Relaxed structures: CuZn(110) on Al2O3(100) (β-gallia structure)

The metal film is strained to fit the substrate, and the learned potential PET-MAD placed it. DFT then relaxed the substrate's upper half and the film's two nearest planes, with the rest of the film rigid.

The strained film alone (16 Cu and 16 Zn atoms), relaxed in r2SCAN+rVV10:
32
Lattice="0 5.6114 0 -8.7145 0 0 0 0 29.7847" pbc="T T F"
Zn -7.249 1.485 17.968
Zn -2.888 1.486 17.961
Zn -7.246 4.29 17.971
Zn -2.888 4.291 17.96
Cu -5.074 0.083 18.121
Cu -0.72 0.082 18.12
Cu -5.074 2.887 18.122
Cu -0.722 2.889 18.12
Cu -6.894 0.082 20.113
Cu -2.536 0.082 20.115
Zn -4.702 1.485 20.143
Zn -0.344 1.486 20.139
Cu -6.894 2.887 20.12
Cu -2.537 2.889 20.115
Zn -4.702 4.291 20.142
Zn -0.344 4.291 20.139
Cu -8.584 0.082 22.194
Cu -4.227 0.082 22.194
Zn -6.406 1.485 22.194
Zn -2.049 1.485 22.194
Cu -8.584 2.888 22.194
Cu -4.227 2.888 22.194
Zn -6.406 4.291 22.194
Zn -2.049 4.291 22.194
Cu -6.406 0.082 24.249
Cu -2.049 0.082 24.249
Zn -8.584 1.485 24.249
Zn -4.227 1.485 24.249
Cu -6.406 2.888 24.249
Cu -2.049 2.888 24.249
Zn -8.584 4.291 24.249
Zn -4.227 4.291 24.249

The substrate's slab alone (24 Al and 36 O atoms), relaxed in r2SCAN+rVV10:
60
Lattice="0 5.6114 0 -8.7145 0 0 0 0 29.7847" pbc="T T F"
O -5.81 0.238 5.529
O -2.905 0.238 5.529
O 0 0.238 5.529
O -5.81 2.686 5.5
O -2.905 2.686 5.5
O 0 2.686 5.5
Al -7.262 1.467 5.748
Al -4.357 1.467 5.748
Al -1.452 1.467 5.748
Al -5.81 4.261 6.349
Al -2.905 4.261 6.349
Al 0 4.261 6.349
O -7.262 4.24 7.364
O -4.357 4.24 7.364
O -1.453 4.24 7.364
O -7.262 1.496 7.562
O -4.357 1.496 7.562
O -1.453 1.496 7.562
Al -5.81 1.459 8.522
Al -2.905 1.459 8.522
Al 0 1.459 8.522
Al -7.262 4.338 9.262
Al -4.357 4.338 9.262
Al -1.452 4.338 9.262
O -5.81 5.516 9.298
O -2.905 5.516 9.298
O 0 5.516 9.298
O -5.81 2.982 9.437
O -2.905 2.982 9.437
O 0 2.982 9.437
O -7.262 4.164 11.191
O -4.357 4.164 11.191
O -1.453 4.164 11.191
O -7.262 1.654 11.305
O -4.358 1.654 11.305
O -1.453 1.654 11.305
Al -5.81 2.824 11.384
Al -2.905 2.824 11.384
Al -0.001 2.824 11.384
Al -7.262 0.095 12.082
Al -4.357 0.095 12.082
Al -1.452 0.095 12.082
O -5.809 0.058 13.048
O -2.904 0.058 13.048
O 0 0.058 13.048
O -5.81 2.916 13.268
O -2.905 2.916 13.268
O -0.001 2.916 13.268
Al -7.263 2.897 14.28
Al -4.358 2.897 14.28
Al -1.453 2.897 14.28
Al -5.81 0.082 14.865
Al -2.905 0.082 14.865
Al 0 0.082 14.865
O -7.262 1.308 15.093
O -4.357 1.308 15.093
O -1.452 1.308 15.093
O -7.262 4.475 15.118
O -4.357 4.475 15.118
O -1.452 4.475 15.118

The strained film alone (16 Cu and 16 Zn atoms), relaxed in r2SCAN+rVV10:
32
Lattice="0 5.6114 0 -8.7145 0 0 0 0 29.7847" pbc="T T F"
Zn -6.682 1.632 17.208
Zn -2.324 1.632 17.208
Zn -6.682 4.438 17.208
Zn -2.324 4.438 17.208
Cu -4.503 0.229 17.355
Cu -0.146 0.229 17.355
Cu -4.503 3.035 17.355
Cu -0.146 3.035 17.355
Cu -6.682 0.23 19.363
Cu -2.325 0.23 19.363
Zn -4.503 1.632 19.395
Zn -0.146 1.632 19.395
Cu -6.682 3.035 19.363
Cu -2.325 3.035 19.363
Zn -4.503 4.438 19.395
Zn -0.146 4.438 19.395
Cu -4.501 0.23 21.458
Cu -0.144 0.23 21.458
Zn -6.68 1.633 21.458
Zn -2.323 1.633 21.458
Cu -4.501 3.036 21.458
Cu -0.144 3.036 21.458
Zn -6.68 4.438 21.458
Zn -2.323 4.438 21.458
Cu -6.68 0.23 23.513
Cu -2.323 0.23 23.513
Zn -4.501 1.633 23.513
Zn -0.144 1.633 23.513
Cu -6.68 3.036 23.513
Cu -2.323 3.036 23.513
Zn -4.501 4.438 23.513
Zn -0.144 4.438 23.513
